Relaxed structures from a DFT study of Sb on Si's site next to a vacancy of Ge in SiGe (F-43m)

They can include metastable forms and reference structures, such as a clean host or a free molecule. Learned potentials proposed many of the starting structures, and made any amorphous part.

A periodic cell (Ge107SbSi107, net moment 1 μB), relaxed in HSE06:
215
Lattice="-0.0001 0 -16.6403 16.6402 0 0.0001 0 -16.6402 0" pbc="T T T"
Ge 13.851 -13.851 -16.626
Si 6.938 -15.254 -15.253
Si 12.47 -15.251 -15.252
Si 4.166 -12.475 -15.254
Si 9.705 -12.479 -15.254
Si 15.251 -12.47 -15.252
Si 1.388 -9.707 -15.255
Si 6.933 -9.704 -15.256
Si 12.479 -9.705 -15.254
Si 4.157 -6.929 -15.263
Si 9.704 -6.933 -15.256
Si 15.254 -6.938 -15.253
Si 6.929 -4.157 -15.263
Si 12.475 -4.166 -15.254
Si 1.383 -4.121 -15.312
Si 4.122 -1.383 -15.312
Si 9.707 -1.388 -15.255
Si 1.396 -15.229 -15.241
Si 15.229 -1.396 -15.241
Ge 13.86 -16.629 -13.865
Ge 5.549 -13.868 -13.869
Ge 11.088 -13.864 -13.863
Ge 16.629 -13.861 -13.865
Ge 2.774 -11.094 -13.868
Ge 8.318 -11.092 -13.868
Ge 13.864 -11.088 -13.863
Ge 0 -8.322 -13.867
Ge 5.544 -8.317 -13.87
Ge 11.092 -8.318 -13.868
Ge 2.769 -5.523 -13.898
Ge 8.317 -5.544 -13.87
Ge 13.868 -5.549 -13.869
Ge 0.001 -2.775 -13.878
Ge 5.524 -2.769 -13.898
Ge 11.094 -2.774 -13.868
Ge 2.776 -0.001 -13.878
Ge 8.322 0 -13.867
Si 4.163 -15.258 -12.485
Si 9.706 -15.255 -12.476
Si 15.253 -15.253 -12.477
Si 1.388 -12.481 -12.481
Si 6.933 -12.481 -12.481
Si 12.48 -12.48 -12.478
Si 4.16 -9.706 -12.482
Si 9.707 -9.707 -12.482
Si 15.255 -9.706 -12.476
Si 1.387 -6.922 -12.496
Si 6.932 -6.932 -12.485
Si 12.481 -6.933 -12.481
Si 4.153 -4.153 -12.496
Si 9.706 -4.16 -12.482
Si 15.258 -4.163 -12.485
Si 1.386 -1.386 -12.49
Si 6.922 -1.387 -12.496
Si 12.48 -1.388 -12.481
Ge 2.773 -13.873 -11.098
Ge 8.318 -13.868 -11.092
Ge 13.867 -13.867 -11.09
Ge 0.001 -11.095 -11.092
Ge 5.546 -11.095 -11.095
Ge 11.093 -11.093 -11.093
Ge 2.773 -8.314 -11.102
Ge 8.32 -8.32 -11.097
Ge 13.868 -8.318 -11.092
Ge 0.003 -5.546 -11.097
Ge 5.543 -5.543 -11.104
Ge 11.095 -5.546 -11.095
Ge 2.771 -2.771 -11.1
Ge 8.314 -2.773 -11.102
Ge 13.873 -2.773 -11.098
Ge 0.003 -0.003 -11.096
Ge 5.546 -0.003 -11.097
Ge 11.095 -0.001 -11.091
Si 1.389 -15.258 -9.707
Si 6.931 -15.257 -9.707
Si 12.483 -15.257 -9.702
Si 4.16 -12.486 -9.71
Si 9.707 -12.482 -9.707
Si 15.257 -12.483 -9.702
Si 1.389 -9.707 -9.709
Si 6.934 -9.708 -9.71
Si 12.482 -9.707 -9.707
Si 4.16 -6.931 -9.713
Si 9.708 -6.934 -9.71
Si 15.257 -6.931 -9.707
Si 1.389 -4.159 -9.709
Si 6.931 -4.16 -9.713
Si 12.486 -4.16 -9.71
Si 4.159 -1.389 -9.709
Si 9.707 -1.389 -9.709
Si 15.258 -1.389 -9.707
Ge 0.003 -13.874 -8.316
Ge 5.543 -13.872 -8.318
Ge 11.095 -13.869 -8.32
Ge 2.774 -11.103 -8.32
Ge 8.32 -11.095 -8.321
Ge 13.869 -11.095 -8.32
Ge 0.003 -8.32 -8.323
Ge 5.547 -8.321 -8.326
Ge 11.095 -8.32 -8.321
Ge 2.776 -5.547 -8.323
Ge 8.321 -5.547 -8.326
Ge 13.872 -5.543 -8.318
Ge 0.005 -2.773 -8.318
Ge 5.547 -2.776 -8.323
Ge 11.103 -2.774 -8.32
Ge 2.773 -0.005 -8.318
Ge 8.32 -0.003 -8.322
Ge 13.874 -0.003 -8.316
Si 4.157 -15.261 -6.926
Si 9.707 -15.257 -6.937
Si 15.262 -15.262 -6.924
Si 1.389 -12.494 -6.924
Si 6.934 -12.485 -6.935
Si 12.483 -12.483 -6.934
Si 4.162 -9.713 -6.94
Si 9.709 -9.709 -6.935
Si 15.257 -9.707 -6.936
Si 1.391 -6.935 -6.935
Si 6.936 -6.936 -6.939
Si 12.485 -6.934 -6.935
Si 4.162 -4.162 -6.934
Si 9.713 -4.162 -6.94
Si 15.261 -4.157 -6.926
Si 1.391 -1.391 -6.926
Si 6.935 -1.391 -6.935
Si 12.494 -1.389 -6.924
Ge 0.003 -11.094 -5.552
Ge 2.777 -8.327 -5.554
Ge 5.551 -5.551 -5.552
Ge 8.327 -2.777 -5.554
Ge 11.094 -0.003 -5.551
Ge 2.771 -13.891 -5.522
Ge 8.321 -13.871 -5.548
Ge 13.87 -13.87 -5.547
Ge 5.547 -11.099 -5.55
Ge 11.096 -11.096 -5.548
Ge 8.322 -8.322 -5.55
Ge 13.871 -8.321 -5.548
Ge 0.006 -5.547 -5.543
Ge 11.099 -5.547 -5.55
Ge 2.779 -2.779 -5.542
Ge 13.891 -2.771 -5.522
Ge 0.008 -0.008 -5.53
Ge 5.547 -0.006 -5.543
Si 6.933 -15.258 -4.159
Si 12.479 -15.257 -4.166
Si 4.16 -12.486 -4.158
Si 9.709 -12.484 -4.162
Si 15.257 -12.479 -4.166
Si 1.389 -9.709 -4.163
Si 6.936 -9.713 -4.164
Si 12.484 -9.709 -4.162
Si 4.167 -6.946 -4.17
Si 9.713 -6.937 -4.164
Si 15.258 -6.933 -4.159
Si 6.946 -4.167 -4.17
Si 12.486 -4.16 -4.158
Si 9.709 -1.389 -4.163
Si 1.395 -15.3 -4.111
Si 1.396 -4.158 -4.147
Si 4.158 -1.396 -4.147
Si 15.3 -1.395 -4.111
Ge 0 -13.866 -2.778
Ge 5.548 -13.87 -2.774
Ge 11.096 -13.87 -2.775
Ge 2.774 -11.096 -2.774
Ge 8.323 -11.097 -2.776
Ge 13.871 -11.096 -2.775
Ge 0.003 -8.322 -2.776
Ge 5.551 -8.327 -2.778
Ge 11.097 -8.323 -2.776
Ge 2.784 -5.562 -2.787
Ge 8.327 -5.551 -2.778
Ge 13.87 -5.548 -2.774
Ge 5.562 -2.784 -2.787
Ge 11.096 -2.774 -2.774
Ge 8.323 -0.003 -2.775
Ge 13.866 0 -2.778
Ge 0.072 -2.772 -2.705
Ge 2.772 -0.072 -2.705
Si 4.157 -15.264 -1.386
Si 9.707 -15.255 -1.389
Si 15.215 -15.215 -1.4
Si 1.387 -12.483 -1.386
Si 6.936 -12.482 -1.387
Si 12.475 -12.475 -1.389
Si 4.162 -9.709 -1.39
Si 9.707 -9.707 -1.389
Si 15.255 -9.707 -1.389
Si 1.389 -6.934 -1.391
Si 6.938 -6.938 -1.395
Si 12.482 -6.936 -1.387
Si 4.17 -4.17 -1.412
Si 9.709 -4.162 -1.39
Si 15.264 -4.157 -1.386
Si 6.934 -1.389 -1.391
Si 12.483 -1.387 -1.386
Sb 0.208 -0.208 -0.243
Ge 2.747 -2.746 -0.125
Ge 5.554 -16.635 -0.003
Ge 2.784 -13.862 0
Ge 8.322 -13.868 -0.001
Ge 0.002 -11.093 -0.002
Ge 5.551 -11.092 -0.002
Ge 11.09 -11.09 0
Ge 2.773 -8.322 -0.005
Ge 8.321 -8.321 -0.003
Ge 13.868 -8.322 -0.001
Ge 5.552 -5.552 -0.006
Ge 11.092 -5.55 -0.002
Ge 16.635 -5.554 -0.003
Ge 8.322 -2.773 -0.005
Ge 13.862 -2.784 0
Ge 11.093 -0.002 -0.002

A periodic cell (Ge107SbSi107, charge -2, net moment 1 μB), relaxed in HSE06:
215
Lattice="-0.0001 0 -16.6403 16.6402 0 0.0001 0 -16.6402 0" pbc="T T T"
Ge 5.529 -0.022 -16.621
Si 1.465 -4.069 -15.353
Si 6.93 -15.265 -15.262
Si 12.476 -15.255 -15.255
Si 4.161 -12.488 -15.262
Si 9.707 -12.479 -15.258
Si 15.256 -12.481 -15.256
Si 1.391 -9.704 -15.262
Si 6.933 -9.706 -15.258
Si 12.489 -9.699 -15.262
Si 4.161 -6.921 -15.26
Si 9.71 -6.934 -15.26
Si 15.279 -6.905 -15.28
Si 6.926 -4.164 -15.256
Si 12.495 -4.158 -15.273
Si 4.13 -1.46 -15.296
Si 9.707 -1.391 -15.26
Si 1.393 -15.242 -15.222
Si 15.237 -1.399 -15.237
Ge 13.865 -16.637 -13.865
Ge -0.001 -13.861 -13.856
Ge 5.548 -13.875 -13.871
Ge 11.091 -13.867 -13.868
Ge 2.774 -11.097 -13.875
Ge 8.319 -11.095 -13.869
Ge 13.871 -11.09 -13.872
Ge 0.005 -8.307 -13.881
Ge 5.542 -8.317 -13.874
Ge 11.098 -8.319 -13.872
Ge 2.759 -5.51 -13.907
Ge 8.322 -5.546 -13.875
Ge 13.878 -5.544 -13.879
Ge 0.027 -2.79 -13.897
Ge 5.547 -2.764 -13.871
Ge 11.103 -2.776 -13.879
Ge 2.803 -0.02 -13.885
Ge 8.32 -0.004 -13.869
Si 4.162 -15.266 -12.483
Si 9.706 -15.258 -12.481
Si 15.255 -15.255 -12.476
Si 1.388 -12.476 -12.476
Si 6.932 -12.485 -12.483
Si 12.483 -12.48 -12.484
Si 4.161 -9.71 -12.486
Si 9.709 -9.708 -12.484
Si 15.261 -9.699 -12.49
Si 1.399 -6.919 -12.501
Si 6.935 -6.934 -12.486
Si 12.489 -6.931 -12.49
Si 4.163 -4.163 -12.494
Si 9.713 -4.161 -12.488
Si 15.272 -4.158 -12.495
Si 1.391 -1.387 -12.498
Si 6.938 -1.395 -12.48
Si 12.481 -1.388 -12.481
Ge 2.776 -13.873 -11.097
Ge 8.317 -13.872 -11.092
Ge 13.867 -13.867 -11.092
Ge 0.003 -11.087 -11.094
Ge 5.545 -11.098 -11.095
Ge 11.094 -11.095 -11.095
Ge 2.773 -8.319 -11.103
Ge 8.321 -8.322 -11.096
Ge 13.871 -8.319 -11.099
Ge 0.006 -5.55 -11.101
Ge 5.544 -5.549 -11.099
Ge 11.1 -5.548 -11.1
Ge 2.775 -2.776 -11.104
Ge 8.326 -2.776 -11.096
Ge 13.878 -2.776 -11.104
Ge 0.007 -0.007 -11.098
Ge 5.551 -0.006 -11.093
Ge 11.092 -0.004 -11.092
Si 1.389 -15.259 -9.707
Si 6.93 -15.26 -9.702
Si 12.48 -15.258 -9.706
Si 4.159 -12.487 -9.704
Si 9.707 -12.485 -9.707
Si 15.257 -12.479 -9.708
Si 1.39 -9.707 -9.706
Si 6.933 -9.711 -9.708
Si 12.484 -9.708 -9.71
Si 4.161 -6.939 -9.711
Si 9.71 -6.934 -9.711
Si 15.259 -6.934 -9.711
Si 1.39 -4.161 -9.71
Si 6.935 -4.164 -9.712
Si 12.488 -4.161 -9.713
Si 4.159 -1.392 -9.709
Si 9.706 -1.392 -9.706
Si 15.259 -1.391 -9.708
Ge 0 -13.872 -8.32
Ge 5.54 -13.877 -8.312
Ge 11.092 -13.872 -8.318
Ge 2.771 -11.103 -8.313
Ge 8.318 -11.099 -8.319
Ge 13.869 -11.094 -8.319
Ge 0.005 -8.32 -8.321
Ge 5.545 -8.327 -8.319
Ge 11.096 -8.322 -8.321
Ge 2.775 -5.553 -8.323
Ge 8.321 -5.55 -8.321
Ge 13.874 -5.546 -8.322
Ge 0.004 -2.777 -8.316
Ge 5.546 -2.781 -8.322
Ge 11.096 -2.776 -8.327
Ge 2.77 -0.011 -8.316
Ge 8.316 -0.008 -8.317
Ge 13.868 -0.004 -8.321
Si 4.153 -15.267 -6.921
Si 9.701 -15.26 -6.931
Si 15.26 -15.265 -6.931
Si 1.389 -12.498 -6.921
Si 6.929 -12.487 -6.929
Si 12.482 -12.485 -6.932
Si 4.157 -9.713 -6.927
Si 9.707 -9.711 -6.934
Si 15.257 -9.706 -6.933
Si 1.384 -6.932 -6.931
Si 6.932 -6.937 -6.932
Si 12.485 -6.934 -6.935
Si 4.156 -4.163 -6.933
Si 9.711 -4.164 -6.935
Si 15.256 -4.163 -6.927
Si 1.388 -1.394 -6.919
Si 6.928 -1.394 -6.929
Si 12.48 -1.395 -6.939
Ge 11.093 -0.006 -5.552
Ge 2.754 -13.908 -5.516
Ge 8.311 -13.877 -5.54
Ge 13.87 -13.875 -5.549
Ge 0.003 -11.096 -5.548
Ge 5.538 -11.108 -5.538
Ge 11.094 -11.098 -5.545
Ge 2.775 -8.316 -5.543
Ge 8.318 -8.327 -5.545
Ge 13.874 -8.316 -5.543
Ge 5.545 -5.55 -5.546
Ge 0.019 -5.534 -5.536
Ge 11.099 -5.549 -5.544
Ge 2.765 -2.799 -5.534
Ge 8.321 -2.781 -5.546
Ge 13.871 -2.764 -5.548
Ge 5.53 -0.022 -5.531
Ge 16.62 -0.021 -5.532
Si 6.92 -15.267 -4.153
Si 12.483 -15.266 -4.162
Si 4.15 -12.506 -4.151
Si 9.703 -12.487 -4.159
Si 15.261 -12.488 -4.162
Si 1.388 -9.707 -4.157
Si 6.926 -9.713 -4.157
Si 12.485 -9.709 -4.161
Si 9.71 -6.939 -4.161
Si 15.259 -6.92 -4.161
Si 6.932 -4.163 -4.156
Si 12.494 -4.162 -4.164
Si 9.709 -1.392 -4.159
Si 1.395 -15.337 -4.109
Si 4.148 -6.918 -4.148
Si 1.332 -4.111 -4.116
Si 15.296 -1.459 -4.131
Si 4.134 -1.403 -4.135
Ge 0 -13.889 -2.781
Ge 5.514 -13.909 -2.754
Ge 11.096 -13.873 -2.777
Ge 2.77 -11.104 -2.77
Ge 8.312 -11.103 -2.772
Ge 13.874 -11.097 -2.775
Ge 0.008 -8.308 -2.772
Ge 5.542 -8.316 -2.776
Ge 11.103 -8.318 -2.773
Ge 8.322 -5.553 -2.776
Ge 2.774 -5.502 -2.774
Ge 13.908 -5.508 -2.76
Ge 5.532 -2.799 -2.766
Ge 11.104 -2.776 -2.775
Ge 8.315 -0.011 -2.77
Ge 13.885 -0.02 -2.803
Ge 2.66 -0.194 -2.664
Ge 0.231 -2.534 -2.64
Si 15.355 -4.067 -1.464
Si 4.106 -15.339 -1.396
Si 9.706 -15.259 -1.39
Si 15.222 -15.242 -1.394
Si 1.386 -12.501 -1.386
Si 6.919 -12.499 -1.389
Si 12.475 -12.476 -1.388
Si 4.157 -9.707 -1.388
Si 9.705 -9.707 -1.391
Si 15.261 -9.704 -1.392
Si 1.393 -6.906 -1.394
Si 6.931 -6.932 -1.384
Si 12.501 -6.918 -1.4
Si 9.71 -4.161 -1.39
Si 6.918 -1.394 -1.389
Si 12.498 -1.387 -1.392
Si 4.115 -4.111 -1.331
Ge 2.637 -2.535 -0.23
Sb 0.229 -0.225 -0.229
Ge 2.78 -13.889 -0.001
Ge 8.319 -13.872 0
Ge 13.856 -13.861 0
Ge 0.005 -11.098 -0.006
Ge 5.547 -11.096 -0.003
Ge 11.093 -11.087 -0.003
Ge 2.772 -8.308 -0.009
Ge 8.321 -8.321 -0.006
Ge 13.88 -8.307 -0.006
Ge 0.019 -5.488 -0.019
Ge 5.536 -5.534 -0.019
Ge 11.101 -5.55 -0.007
Ge 8.315 -2.777 -0.005
Ge 13.897 -2.79 -0.027
Ge 11.098 -0.007 -0.007
